Relaxed point defects in LaNb3O9 (C2/m)

Each is one defect in a periodic cell, named by the atoms that it adds and removes. Nearby atoms may have rearranged, and its site needn't be the most stable one. Unless it was free, the lattice is the bulk crystal's, which may come from another functional.

O in place of one Nb atom (La6Nb17O55, charge +1), loosely relaxed in r2SCAN:
78
Lattice="-5.5969 0 7.9784 -8.3478 8.3061 0.0385 -8.3478 -8.3061 0.0385" pbc="T T T"
O -8.484 -2.546 0.072
O -16.48 -0.059 0.126
La -2.69 0.015 0.104
La -11.055 2.502 0.078
La -5.516 2.733 0.058
La -5.549 -2.74 0.15
O -13.831 -2.329 0.314
O -13.583 2.435 0.259
O -12.914 -1.588 1.248
O -9.7 4.072 1.601
O -12.5 -4.114 1.683
O -9.732 -4.109 1.744
O -6.906 -4.072 1.746
O -9.739 -6.976 1.829
O -9.74 1.403 1.83
O -6.798 1.39 1.813
O -6.865 4.046 1.765
O -12.445 4.085 1.755
O -9.769 6.965 1.792
O -6.899 -1.362 1.878
O -4.142 1.329 1.881
Nb -10.952 5.426 1.928
Nb -10.935 -5.51 1.995
O -4.187 -1.439 2.016
Nb -8.485 -2.473 2.107
O -9.989 -1.5 2.111
O -12.375 1.207 2.126
O -15.167 1.266 2.11
Nb -8.356 2.504 2.051
Nb -16.599 -0.1 2.242
Nb -14.098 2.873 2.156
Nb -5.473 -0.022 2.31
Nb -14.026 -2.993 2.377
O -15.28 -1.471 2.45
O -11.686 0.596 3.078
O -11.235 -5.342 3.949
O -10.962 5.326 3.901
O -8.255 -2.998 3.995
O -17.094 0.06 4.029
O -8.329 2.882 3.986
O -5.665 0.08 4.126
O -12.403 0.255 4.104
O -13.731 3.006 4.061
O -13.675 -3.195 4.201
O -9.712 -1.269 5.725
Nb -11.045 5.559 5.718
Nb -11.19 -5.552 5.795
Nb -8.362 -2.827 5.852
O -15.309 -1.457 5.908
Nb -16.478 0.022 5.88
O -15.357 1.526 5.941
O -9.912 1.5 5.939
Nb -8.324 2.722 5.872
Nb -11.166 -0.065 6.045
Nb -13.846 2.944 5.994
O -12.421 6.966 6.008
O -12.51 -6.91 6.11
Nb -13.877 -2.925 6.136
Nb -5.58 -0.105 6.086
O -12.549 1.418 6.147
O -18.128 1.502 6.088
O -12.423 -1.524 6.162
O -18.09 -1.415 6.176
O -7.02 -1.381 6.199
O -7.099 1.288 6.192
O -15.423 -4.12 6.304
O -9.829 -4.07 6.311
O -12.401 4.222 6.347
O -15.415 4.111 6.366
O -9.756 4.223 6.403
O -12.465 -4.179 6.565
La -19.485 0.119 7.844
O -16.861 0.072 7.775
O -10.867 -0.099 7.922
O -13.812 2.633 7.948
La -16.648 -2.571 8.027
O -8.683 -2.451 7.951
O -8.593 2.541 7.972

O in place of one Nb atom (La6Nb17O55, charge -1, atomic moments summing to 1.7 μB), loosely relaxed in r2SCAN:
78
Lattice="-5.5969 0 7.9784 -8.3478 8.3061 0.0385 -8.3478 -8.3061 0.0385" pbc="T T T"
O -2.995 -2.628 0.039
O -0.079 0.041 0.001
O -11.296 -5.23 0.1
O -8.442 -2.757 0.052
La -11.12 -2.738 0.085
O -5.324 -0.269 0.124
O -8.794 2.431 0.138
La -11.255 2.863 0.099
La -13.794 0.1 0.153
O -9.56 -0.014 1.52
O -12.556 -1.486 1.661
O -15.218 -1.34 1.743
O -4.087 1.337 1.725
O -6.763 1.575 1.735
O -12.649 4.239 1.735
O -7.104 4.234 1.717
O -9.779 -6.927 1.839
O -6.933 -4.16 1.755
O -6.97 -1.401 1.93
O -9.822 -1.308 1.934
O -12.502 1.53 1.923
O -9.792 6.888 1.857
O -9.969 -3.899 2.02
Nb -8.268 -2.9 2.021
Nb -16.612 -0.018 1.983
Nb -5.675 0.044 2.049
Nb -8.33 2.899 1.994
O -10.012 3.881 2.014
Nb -11.051 -5.561 2.146
O -4.187 -1.401 2.087
O -15.237 1.345 2.067
O -12.724 -4.312 2.174
Nb -13.834 -2.73 2.173
Nb -11.129 5.605 2.194
Nb -13.816 2.726 2.307
O -9.157 0.741 2.529
O -16.959 -0.243 3.914
O -8.27 2.674 3.944
O -8.291 -2.91 3.993
O -5.597 0.072 4.014
O -11.33 0.195 4.017
O -11.047 -5.6 4.066
O -14.083 -2.563 4.076
O -11.229 5.459 4.105
O -13.78 2.986 4.175
Nb -16.656 0.031 5.735
Nb -11.18 0.062 5.739
O -15.296 1.314 5.68
Nb -8.344 2.847 5.819
Nb -8.336 -2.777 5.858
Nb -5.651 0.054 5.903
Nb -11.323 -5.478 5.981
Nb -13.974 -2.625 5.992
O -9.786 -1.41 6.02
O -9.865 4.024 5.959
Nb -11.273 5.586 6.02
O -12.537 -6.975 6.136
O -15.417 -4.074 6.098
O -7.023 -1.391 6.12
O -18.126 1.335 6.094
Nb -13.937 2.748 6.096
O -12.569 -4.057 6.15
O -12.536 -1.386 6.176
O -7.11 1.306 6.214
O -9.835 -4.136 6.278
O -15.494 -1.412 6.332
O -9.731 1.36 6.343
O -15.501 4.006 6.288
O -12.522 6.991 6.294
O -18.145 -1.439 6.366
O -12.479 1.475 6.389
O -12.637 4.138 6.411
O -17.01 0.484 7.751
La -11.131 -2.674 7.979
La -8.385 -0.067 7.973
O -19.416 2.6 7.985
La -11.022 2.799 7.983
O -10.896 5.213 7.989

O in place of one Nb atom (La6Nb17O55, charge -3), loosely relaxed in r2SCAN:
78
Lattice="-5.5969 0 7.9784 -8.3478 8.3061 0.0385 -8.3478 -8.3061 0.0385" pbc="T T T"
La -2.808 0.037 0.035
O -2.715 2.579 0.047
O -8.442 -8.201 0.11
O -3.025 -2.671 0.051
O -5.329 -0.146 0.052
O -13.612 2.661 0.124
O -8.141 2.994 0.113
O -5.836 5.3 0.111
O -11.407 0.2 0.256
O -6.959 -4.094 1.573
O -12.445 -4.083 1.657
O -12.549 -1.404 1.747
O -6.822 -1.454 1.825
O -4.291 1.483 1.793
O -9.92 3.99 1.824
Nb -8.258 -2.747 1.916
O -15.22 -1.259 1.908
O -9.719 1.379 1.926
O -6.967 1.363 1.881
O -9.656 6.88 1.854
Nb -11.07 -5.412 2.038
O -9.674 -4.18 2.02
O -9.876 -1.497 2.035
O -4.042 -1.251 1.999
O -15.33 1.453 1.959
Nb -8.293 2.842 2.01
O -12.659 4.335 2.007
Nb -13.994 -2.673 2.059
Nb -11 0.029 2.144
Nb -10.983 5.582 2.095
O -9.946 -7.094 2.181
Nb -16.687 0.145 2.162
Nb -5.555 0.056 2.17
O -12.554 1.463 2.215
Nb -13.863 2.83 2.166
O -6.812 4.02 2.295
O -8.196 -2.769 3.942
O -11.428 -5.425 3.979
O -13.625 -2.821 4.048
O -8.611 2.804 4.022
O -10.976 5.576 4.048
O -16.48 -0.325 4.089
O -11.34 -0.036 4.085
O -5.594 -0.003 4.072
O -14.224 2.932 4.058
O -16.21 -1.613 4.623
Nb -11.149 -5.568 5.83
Nb -8.325 -2.72 5.807
O -15.418 -1.423 5.847
Nb -13.831 -2.865 5.9
Nb -8.391 2.828 5.858
Nb -11.284 5.581 5.92
Nb -11.278 0.031 5.958
Nb -5.645 0.079 6.026
O -7.142 1.309 6.038
Nb -14.039 2.766 5.953
O -12.38 4.002 6.027
O -15.358 -4.129 6.088
O -9.779 -4.099 6.141
O -9.746 -1.363 6.06
O -18.206 1.462 6.113
O -12.565 -6.905 6.237
O -7.063 -1.319 6.229
O -12.584 6.97 6.191
O -12.504 -1.446 6.296
O -12.53 1.426 6.27
O -9.835 1.43 6.265
O -15.401 4.163 6.329
O -15.261 1.497 6.403
O -9.716 4.194 6.41
O -12.478 -4.095 6.45
O -18.315 -1.465 6.602
La -16.71 2.592 7.848
La -16.682 -2.475 7.862
La -11.041 -2.717 7.99
O -14.25 -2.543 7.97
La -19.436 0.108 7.969
La -11.19 2.841 7.985

O in place of one Nb atom (La6Nb17O55, charge -5), loosely relaxed in r2SCAN:
78
Lattice="-5.5969 0 7.9784 -8.3478 8.3061 0.0385 -8.3478 -8.3061 0.0385" pbc="T T T"
La -2.734 -0.019 0.028
O -5.301 0.263 0.034
O -5.831 -5.234 0.09
O -8.042 -3.009 0.108
O -2.94 2.431 0.059
O -8.462 2.899 0.054
O -11.503 -0.308 0.21
O -12.501 -4.108 1.725
O -4.132 -1.32 1.699
O -12.46 1.509 1.666
O -6.781 4.049 1.733
O -9.826 -4.053 1.759
O -6.799 -1.503 1.848
O -15.293 -1.447 1.764
O -9.728 -1.407 1.827
O -12.646 4.272 1.783
O -15.162 1.245 1.866
O -6.976 1.337 1.883
O -9.77 1.436 1.852
Nb -8.237 2.802 1.942
O -9.731 -6.965 2.03
Nb -8.227 -2.803 2.016
Nb -10.988 0.001 2.037
O -9.838 4.056 2.016
O -9.835 6.982 2.048
Nb -10.971 -5.536 2.082
O -4.224 1.474 2.121
Nb -13.96 2.749 2.074
Nb -11.055 5.484 2.109
Nb -13.873 -2.705 2.186
Nb -5.513 0.018 2.185
O -12.56 -1.365 2.301
O -7.028 -4.223 2.428
Nb -16.615 -0.071 2.361
O -8.298 2.999 3.947
O -11.007 -5.465 4.015
O -8.634 -2.606 3.981
O -5.599 -0.145 4.023
O -11.196 0.082 4.016
O -13.625 2.639 4.002
O -11.405 5.364 4.002
O -14.179 -2.855 4.057
O -16.407 -0.034 4.084
O -17.695 -1.928 5.692
O -18.713 -0.906 5.695
Nb -8.331 -2.767 5.82
Nb -8.302 2.734 5.799
Nb -11.241 -5.545 5.909
Nb -11.212 0.003 5.898
Nb -13.925 2.745 5.876
O -15.227 4.316 5.904
Nb -11.17 5.522 5.911
O -12.387 -4.002 6.004
Nb -14.021 -2.728 6
O -9.65 1.32 5.963
O -6.928 1.467 5.977
O -12.45 -7.045 6.078
O -7.272 -1.141 6.06
Nb -5.6 -0.091 6.073
O -9.701 -4.134 6.235
O -12.458 -1.411 6.181
O -15.36 1.671 6.193
O -12.742 6.77 6.244
O -15.424 -4.076 6.345
O -12.461 1.436 6.263
O -9.825 -1.4 6.354
O -9.784 4.011 6.37
O -12.398 4.066 6.38
O -15.123 -1.419 6.552
O -18.232 1.618 6.65
La -11.123 -2.781 7.912
La -16.692 -2.647 7.929
O -5.765 0.053 7.946
La -16.615 2.73 7.889
O -19.138 -2.399 7.973
La -19.463 0.016 7.986
La -11.068 2.702 7.977
O -16.68 5.478 8.025

O in place of one Nb atom (La6Nb17O55, charge -2, atomic moments summing to 0.9 μB), loosely relaxed in r2SCAN:
78
Lattice="-5.5969 0 7.9784 -8.3478 8.3061 0.0385 -8.3478 -8.3061 0.0385" pbc="T T T"
O -2.965 -2.59 0.042
O -5.371 -0.177 0.038
O -2.648 2.586 0.046
O -0.172 0.12 0.054
O -13.603 2.58 0.102
O -8.174 2.954 0.116
O -5.854 5.374 0.14
O -11.396 0.183 0.248
O -6.948 -4.128 1.541
O -12.442 -4.089 1.654
O -4.279 1.465 1.727
O -6.823 -1.489 1.829
O -12.552 -1.401 1.765
O -9.934 3.998 1.804
Nb -8.248 -2.801 1.94
O -9.694 1.373 1.932
O -6.975 1.361 1.891
O -12.639 4.32 1.926
Nb -11.081 -5.444 2.038
O -9.69 -4.192 2.011
O -9.853 -1.515 2.041
O -15.249 -1.268 2.041
O -4.038 -1.254 1.973
Nb -16.703 0.149 1.997
O -15.287 1.408 1.963
Nb -8.328 2.878 2.023
O -9.617 6.858 1.996
Nb -13.989 -2.673 2.1
Nb -10.973 0.013 2.13
Nb -5.598 0.056 2.069
Nb -11.004 5.611 2.113
O -12.501 1.478 2.225
Nb -13.836 2.805 2.155
O -9.927 -7.105 2.255
O -6.796 3.993 2.259
O -11.448 -5.416 3.985
O -8.189 -2.819 3.95
O -5.549 -0.008 4.009
O -8.647 2.835 4.032
O -14.204 2.963 4.041
O -13.703 -2.817 4.081
O -11.34 -0.054 4.071
O -11.039 5.528 4.064
O -16.415 -0.11 4.285
O -16.09 -1.325 4.676
Nb -11.114 -5.589 5.825
Nb -8.298 -2.721 5.821
O -15.416 -1.306 5.901
Nb -11.297 0.01 5.925
Nb -5.631 0.105 5.877
Nb -14.04 2.752 5.933
Nb -8.426 2.824 5.865
Nb -11.309 5.582 5.937
Nb -13.833 -2.912 5.956
O -7.118 1.338 5.991
O -18.202 1.408 6.045
O -15.45 -4.049 6.076
O -9.744 -1.361 6.062
O -12.415 4.022 6.08
O -12.565 -6.916 6.248
O -9.786 -4.11 6.182
O -7.038 -1.296 6.167
O -12.53 1.425 6.245
O -12.571 7.008 6.223
O -12.505 -1.472 6.281
O -9.83 1.402 6.296
O -15.407 4.161 6.346
O -15.287 1.515 6.379
O -12.508 -4.135 6.458
O -9.773 4.155 6.451
O -18.265 -1.519 6.557
La -16.706 -2.556 7.922
La -19.387 0.072 7.924
La -16.704 2.583 7.873
La -11.017 -2.737 7.992
O -14.268 -2.569 7.969
La -8.439 0.03 7.953
La -11.237 2.868 7.999

O in place of one Nb atom (La6Nb17O55, charge -4, atomic moments summing to 0.8 μB), loosely relaxed in r2SCAN:
78
Lattice="-5.5969 0 7.9784 -8.3478 8.3061 0.0385 -8.3478 -8.3061 0.0385" pbc="T T T"
La -2.732 -0.028 0.025
O -5.314 0.214 0.044
O -8.48 2.878 0.046
O -5.729 -5.206 0.107
O -8.071 -2.964 0.112
O -2.919 2.425 0.066
O -11.169 5.435 0.072
O -11.491 -0.295 0.21
O -12.516 -4.074 1.685
O -15.293 -1.475 1.69
O -4.093 -1.278 1.738
O -12.443 1.536 1.682
O -6.797 4.055 1.699
O -9.848 -4.055 1.761
O -15.13 1.235 1.838
O -6.765 -1.546 1.883
O -9.755 -1.437 1.856
O -6.979 1.339 1.89
O -9.751 1.412 1.851
Nb -8.243 2.806 1.94
O -12.718 4.348 1.921
Nb -8.229 -2.813 2.026
Nb -10.986 0.006 2.037
O -9.884 4.02 2.01
O -9.8 6.957 2.021
O -9.734 -6.98 2.088
Nb -10.964 -5.558 2.085
O -4.252 1.501 2.097
Nb -13.945 2.784 2.108
Nb -11.047 5.491 2.117
Nb -13.874 -2.708 2.204
Nb -5.518 0.01 2.2
O -12.608 -1.325 2.284
Nb -16.576 -0.079 2.332
O -7.116 -4.302 2.418
O -8.321 3.026 3.947
O -11.069 -5.439 4.012
O -8.587 -2.581 3.99
O -16.311 -0.082 4.048
O -5.592 -0.144 4.041
O -11.204 0.083 4.018
O -13.658 2.597 4.029
O -11.323 5.43 4.043
O -14.173 -2.881 4.057
O -17.671 -1.89 5.489
O -18.525 -0.868 5.475
Nb -8.312 -2.782 5.82
Nb -8.314 2.76 5.796
Nb -11.24 -5.519 5.904
Nb -11.201 0.003 5.889
O -6.992 1.422 5.943
Nb -13.981 2.656 5.902
O -15.251 4.25 5.94
Nb -14.017 -2.711 6.007
O -9.695 1.363 5.996
Nb -11.246 5.48 5.963
O -12.477 -7 6.106
O -12.4 -4 6.058
O -7.207 -1.212 6.129
Nb -5.602 -0.043 6.083
O -9.701 -4.141 6.194
O -12.468 -1.407 6.171
O -15.404 1.587 6.192
O -15.416 -4.093 6.349
O -9.803 -1.388 6.326
O -12.463 1.434 6.287
O -12.666 6.843 6.262
O -9.785 4.042 6.397
O -12.422 4.082 6.366
O -15.181 -1.437 6.522
O -18.253 1.581 6.619
La -11.105 -2.756 7.917
O -19.061 -2.312 7.883
La -16.649 2.711 7.883
La -16.661 -2.665 7.972
La -19.47 0.061 8.03
O -5.774 0.107 7.95
La -11.052 2.66 7.998

La in place of one O atom (La7Nb18O53, charge +5), loosely relaxed in r2SCAN:
78
Lattice="-5.5969 0 7.9784 -8.3478 8.3061 0.0385 -8.3478 -8.3061 0.0385" pbc="T T T"
O -5.482 -5.361 0.026
O -2.99 -2.863 0.029
La -5.544 -2.815 0.048
La -8.299 -0.002 0.048
O -5.518 -0.006 0.028
La -2.826 0.003 0.018
La -5.546 2.815 0.045
O -2.995 2.868 0.028
O -12.477 -1.321 1.607
O -9.837 -1.322 1.565
O -12.475 1.324 1.61
O -9.835 1.316 1.558
O -9.838 -6.987 1.783
O -6.997 -1.357 1.767
O -4.24 -1.407 1.835
O -6.995 1.36 1.755
O -4.242 1.407 1.833
O -9.828 6.984 1.788
O -9.843 -4.055 1.921
O -15.239 -1.338 1.872
O -15.231 1.333 1.882
O -9.85 4.047 1.938
O -12.527 -4.127 2.023
O -6.894 -4.097 2.037
Nb -16.675 0.011 1.994
O -12.527 4.127 2.021
O -6.89 4.097 2.031
Nb -8.333 -2.851 2.061
Nb -8.328 2.856 2.058
Nb -11.06 -5.563 2.168
Nb -13.919 -2.741 2.179
Nb -11.119 0.003 2.232
Nb -5.574 0 2.192
Nb -13.912 2.753 2.178
Nb -11.051 5.571 2.163
O -8.473 -2.522 3.951
O -16.776 0.007 3.983
O -5.673 0 4.048
O -8.467 2.516 3.951
O -10.99 -5.712 4.06
O -13.92 -2.484 4.064
O -11.086 0.019 4.05
O -13.918 2.489 4.063
O -11.01 5.715 4.058
Nb -8.415 -2.748 5.831
Nb -16.758 -0.002 5.794
Nb -8.414 2.741 5.829
Nb -11.266 -5.551 5.95
Nb -11.268 5.545 5.947
O -12.503 -4.07 6.014
Nb -13.998 -2.842 5.957
Nb -11.228 -0.002 5.989
Nb -5.698 -0.004 5.97
Nb -13.999 2.836 5.952
O -12.503 4.067 6.022
O -9.77 -4.159 6.092
O -15.444 -4.081 6.061
O -15.445 4.077 6.053
O -9.769 4.159 6.086
O -12.503 -6.981 6.159
O -9.827 -1.405 6.236
O -7.093 -1.343 6.231
O -7.092 1.341 6.237
O -9.824 1.401 6.241
O -12.506 6.978 6.17
O -12.597 -1.358 6.254
O -12.593 1.363 6.279
O -15.421 -1.329 6.439
O -15.416 1.325 6.435
O -18.065 -1.32 6.487
O -18.063 1.319 6.49
La -16.772 -2.921 8.011
O -13.894 -2.789 7.997
O -22.237 0.005 8.04
La -19.636 -0.002 8.01
O -13.913 2.806 8
La -16.766 2.922 8.011
O -11.07 5.359 8.002

La in place of one Nb atom (La7Nb17O54, charge -2), loosely relaxed in r2SCAN:
78
Lattice="-5.5969 0 7.9784 -8.3478 8.3061 0.0385 -8.3478 -8.3061 0.0385" pbc="T T T"
La -5.634 -2.756 0.04
O -11.398 -5.268 0.06
O -5.466 -5.213 0.101
O -8.161 -3.12 0.081
La -11.255 -2.807 0.141
La -13.866 -0.037 0.114
La -11.285 2.835 0.135
O -8.037 3.121 0.089
O -5.49 5.23 0.094
O -11.231 -0.005 0.17
O -9.806 -6.983 1.422
O -9.845 6.926 1.493
O -12.53 -1.4 1.812
O -6.962 -1.384 1.773
O -12.551 1.42 1.821
O -4.17 1.366 1.798
O -9.765 1.504 1.817
O -6.854 1.524 1.818
O -9.754 -1.455 1.856
O -4.214 -1.367 1.859
Nb -16.75 -0.162 1.938
O -15.312 1.375 1.879
O -9.805 4.154 1.876
Nb -11.017 -5.681 2.048
O -9.809 -4.115 1.979
Nb -8.342 -2.871 2.026
O -15.226 -1.335 1.958
Nb -8.316 2.931 1.992
Nb -10.939 0.03 2.052
Nb -5.723 0.014 2.123
O -12.524 -4.18 2.168
O -6.798 -4.013 2.213
Nb -14.024 2.687 2.203
O -12.478 4.138 2.199
Nb -11.174 5.544 2.157
Nb -13.85 -2.794 2.291
O -6.956 4.213 2.368
O -17.19 0.149 3.683
O -8.445 2.464 3.946
O -10.898 -5.81 3.962
O -8.371 -2.541 3.973
O -11.292 -0.005 4.011
O -5.688 0.001 4.015
O -10.851 5.82 4.005
O -14.025 2.498 4.127
O -13.863 -2.427 4.159
Nb -11.202 -5.625 5.841
Nb -8.436 -2.772 5.821
La -16.432 0.006 5.764
Nb -8.431 2.743 5.77
O -15.071 -4.515 5.878
O -9.495 -4.354 5.939
Nb -11.423 -0.017 5.912
Nb -11.21 5.613 5.898
O -12.591 -6.869 5.984
O -12.188 -3.966 6.009
Nb -13.963 -3.006 6.003
Nb -5.752 0.013 5.993
Nb -13.96 2.973 5.99
O -12.203 3.955 5.969
O -9.511 4.303 5.968
O -12.573 6.88 6.007
O -15.108 4.461 6.058
O -9.867 -1.442 6.164
O -9.849 1.423 6.215
O -12.612 -1.406 6.315
O -7.141 -1.29 6.307
O -7.155 1.278 6.348
O -12.594 1.408 6.261
O -15.429 -1.891 6.463
O -18.223 -1.423 6.548
O -18.249 1.41 6.551
O -15.36 1.827 6.566
La -8.586 -0.06 7.913
O -21.931 -0.005 7.917
O -8.73 -2.963 7.989
O -11.021 -0.007 7.998
La -11.162 2.739 7.969

Nb in place of one O atom (La6Nb19O53, charge +3), loosely relaxed in r2SCAN:
78
Lattice="-5.5969 0 7.9784 -8.3478 8.3061 0.0385 -8.3478 -8.3061 0.0385" pbc="T T T"
O -2.989 -2.719 0.024
O -13.789 -2.872 0.092
La -5.516 -2.754 0.087
Nb -10.831 -0.002 0.078
O -5.306 -0.034 0.078
La -5.527 2.725 0.078
O -12.212 -1.252 1.528
O -12.211 1.238 1.516
O -9.748 -1.276 1.577
O -9.752 1.245 1.58
O -9.814 -6.998 1.669
O -6.902 1.429 1.745
O -6.88 -1.464 1.772
O -15.092 1.315 1.76
O -4.166 -1.379 1.934
O -15.146 -1.313 1.919
Nb -16.634 -0.058 1.921
O -4.205 1.415 1.894
O -9.723 6.946 1.859
O -12.486 -4.128 2.02
O -9.844 -4.095 1.997
O -6.898 -4.112 2.042
Nb -8.43 -2.734 1.958
Nb -8.425 2.707 1.955
O -12.496 4.136 2.012
O -9.85 4.076 1.999
Nb -5.659 -0.008 2.135
O -6.89 4.083 2.08
Nb -11.02 -5.668 2.233
Nb -13.966 -2.881 2.206
Nb -14.005 2.817 2.177
Nb -11.073 5.589 2.253
Nb -11.066 -0.003 2.577
O -16.712 0.541 3.774
O -8.47 -2.504 3.901
O -8.524 2.485 3.911
O -5.648 0.047 4.022
O -10.866 -5.812 4.113
O -13.884 -2.457 4.083
O -13.893 2.451 4.071
O -10.913 5.768 4.127
O -11.917 0.041 4.246
Nb -16.732 -0.004 5.536
Nb -8.422 -2.703 5.769
Nb -8.415 2.671 5.78
Nb -5.635 -0.024 5.92
Nb -11.305 -5.473 5.979
O -15.489 -4.067 5.975
O -12.566 -4.127 5.953
Nb -14.069 -2.737 5.987
Nb -14.077 2.703 5.972
O -15.459 4.068 5.978
O -12.565 4.088 6.001
Nb -11.306 5.437 5.995
O -9.775 -4.112 6.101
O -9.814 -1.338 6.066
Nb -11.397 -0.011 6.1
O -9.844 1.357 6.129
O -9.795 4.125 6.131
O -12.425 -7 6.172
O -7.033 -1.351 6.183
O -7.051 1.341 6.186
O -12.453 6.984 6.163
O -12.518 -1.518 6.448
O -15.37 -1.268 6.429
O -17.88 -1.287 6.517
O -15.375 1.263 6.483
O -12.544 1.477 6.485
O -17.843 1.231 6.596
O -10.986 -5.371 7.991
La -16.76 -3.105 8.027
O -13.983 -3.022 7.994
O -22.208 0.015 8.001
La -19.572 -0.037 8.012
La -8.41 -0.02 7.961
O -8.611 2.784 7.982
O -14.003 3.013 8.012
La -16.751 3.11 8.018

Nb in place of one O atom (La6Nb19O53, charge +5), loosely relaxed in r2SCAN:
78
Lattice="-5.5969 0 7.9784 -8.3478 8.3061 0.0385 -8.3478 -8.3061 0.0385" pbc="T T T"
La -2.889 -0.056 0.024
O -2.967 2.936 0.016
O -8.248 -2.807 0.055
La -5.631 -2.683 0.15
O -5.586 0.021 0.07
O -8.385 2.727 0.055
La -5.557 2.72 0.092
La -11.125 -2.791 0.18
La -11.082 2.824 0.175
La -13.899 -0.032 0.294
O -9.823 -6.999 1.624
O -4.195 -1.374 1.669
O -4.183 1.365 1.68
O -6.906 4.117 1.743
O -9.815 6.953 1.711
O -9.806 -1.451 1.803
O -12.495 1.412 1.815
O -9.781 1.434 1.85
O -12.592 4.148 1.845
O -6.922 -4.128 1.927
O -12.544 -1.374 1.932
O -12.551 -4.171 1.978
O -9.827 -4.104 2.02
O -15.322 -1.349 1.977
O -9.88 4.079 2.046
Nb -11.062 -5.553 2.113
O -6.86 -1.439 2.065
O -15.247 1.291 2.06
O -6.884 1.447 2.069
Nb -8.31 2.835 2.133
Nb -8.32 -2.774 2.155
Nb -11 0.019 2.227
Nb -5.607 0.035 2.206
Nb -16.718 0.051 2.172
Nb -11.074 5.588 2.154
Nb -13.967 -2.747 2.285
Nb -13.941 2.774 2.308
O -11.107 -6.255 3.969
O -8.467 -2.695 4.035
O -4.889 0.055 4.049
O -17.262 0.161 4.007
O -8.349 2.827 4.027
O -11.327 6.159 3.997
O -14.067 -2.783 4.098
O -11.023 0.03 4.079
O -13.87 2.71 4.123
Nb -19.442 0.053 4.742
O -18.055 -1.4 5.843
O -12.571 -4.198 5.891
Nb -8.468 -2.825 5.93
Nb -8.305 2.696 5.918
Nb -11.261 -5.534 5.973
O -9.673 -4.429 5.995
Nb -5.671 -0.092 6.033
Nb -16.557 -0.009 6.034
Nb -11.332 0.007 6.009
O -6.79 1.484 5.999
O -9.902 4.031 5.975
Nb -11.124 5.447 5.955
Nb -13.992 -2.855 6.088
O -12.498 -1.469 6.128
O -15.278 -1.338 6.12
O -7.084 -1.297 6.068
O -15.604 1.631 6.089
Nb -13.996 2.885 6.101
O -12.644 4.326 6.099
O -12.158 7.381 6.145
O -18.432 1.035 6.176
O -12.411 1.574 6.169
O -15.353 4.23 6.224
O -15.537 -3.995 6.263
O -9.836 -1.458 6.32
O -9.638 1.292 6.273
O -11.261 -5.691 7.871
O -19.258 -2.679 7.931
O -16.907 -0.064 7.941
O -8.567 -2.942 7.99
O -22.106 0.072 7.955

Nb in place of one O atom (La6Nb19O53, charge +7), loosely relaxed in r2SCAN:
78
Lattice="-5.5969 0 7.9784 -8.3478 8.3061 0.0385 -8.3478 -8.3061 0.0385" pbc="T T T"
O -5.499 -5.369 0.03
La -5.507 -2.866 0.046
La -2.705 -0.031 0.012
O -5.178 0.226 0.028
O -8.499 -2.665 0.072
O -3.059 2.607 0.094
O -5.579 5.508 0.065
Nb -8.275 -0.414 0.209
O -9.772 1.197 1.214
O -7.243 1.073 1.425
O -6.997 -1.368 1.477
O -12.349 -1.267 1.573
O -9.632 -1.19 1.61
O -12.403 1.406 1.627
O -9.795 6.903 1.814
O -9.843 -4.088 1.939
O -12.466 -4.01 1.912
O -4.241 -1.36 1.912
O -15.209 -1.343 1.917
O -15.221 1.32 1.898
Nb -8.434 2.725 1.883
O -9.902 -7.066 1.954
Nb -16.647 -0.052 2.017
O -9.959 3.915 2.013
O -12.582 4.193 1.966
Nb -11.097 -5.622 2.15
O -6.906 -4.099 2.058
Nb -8.373 -2.925 2.143
O -6.811 3.892 2.07
Nb -14.02 -2.9 2.171
Nb -11.159 0.034 2.233
Nb -5.548 0.024 2.166
O -4.482 1.601 2.151
Nb -13.92 2.741 2.179
Nb -11.055 5.53 2.215
O -8.458 -2.409 3.945
O -8.39 2.554 3.873
O -16.712 -0.101 4.016
O -5.916 -0.102 3.995
O -11.07 -5.596 4.077
O -13.889 -2.436 4.086
O -11.362 0.043 4.065
O -13.771 2.474 4.069
O -10.992 5.671 4.088
Nb -8.388 2.716 5.725
Nb -8.367 -2.797 5.844
Nb -16.781 0.04 5.819
Nb -11.289 -5.588 5.941
Nb -13.964 -2.831 5.935
Nb -5.665 -0.076 5.906
O -15.367 4.17 5.94
Nb -11.201 0.026 6.022
O -10.032 1.58 5.952
Nb -14.016 2.708 5.953
O -12.379 3.917 6.016
Nb -11.264 5.433 5.971
O -12.586 -6.954 6.13
O -9.769 -4.155 6.081
O -15.469 -3.979 6.057
O -12.518 -4.005 6.092
O -9.97 -1.402 6.133
O -12.513 6.977 6.103
O -7.161 -1.278 6.218
O -7.139 1.364 6.164
O -15.567 1.564 6.295
O -9.717 4.21 6.266
O -17.988 -1.326 6.494
O -18.159 1.314 6.456
O -12.673 -1.291 6.678
O -15.294 -0.986 6.731
O -12.915 1.14 6.663
O -13.944 -8.298 8.007
La -16.744 -2.884 8.024
O -8.589 -2.795 7.962
La -19.65 -0.082 8.007
La -11.145 2.746 8.001
La -16.81 2.941 7.961
O -13.97 3.147 7.992
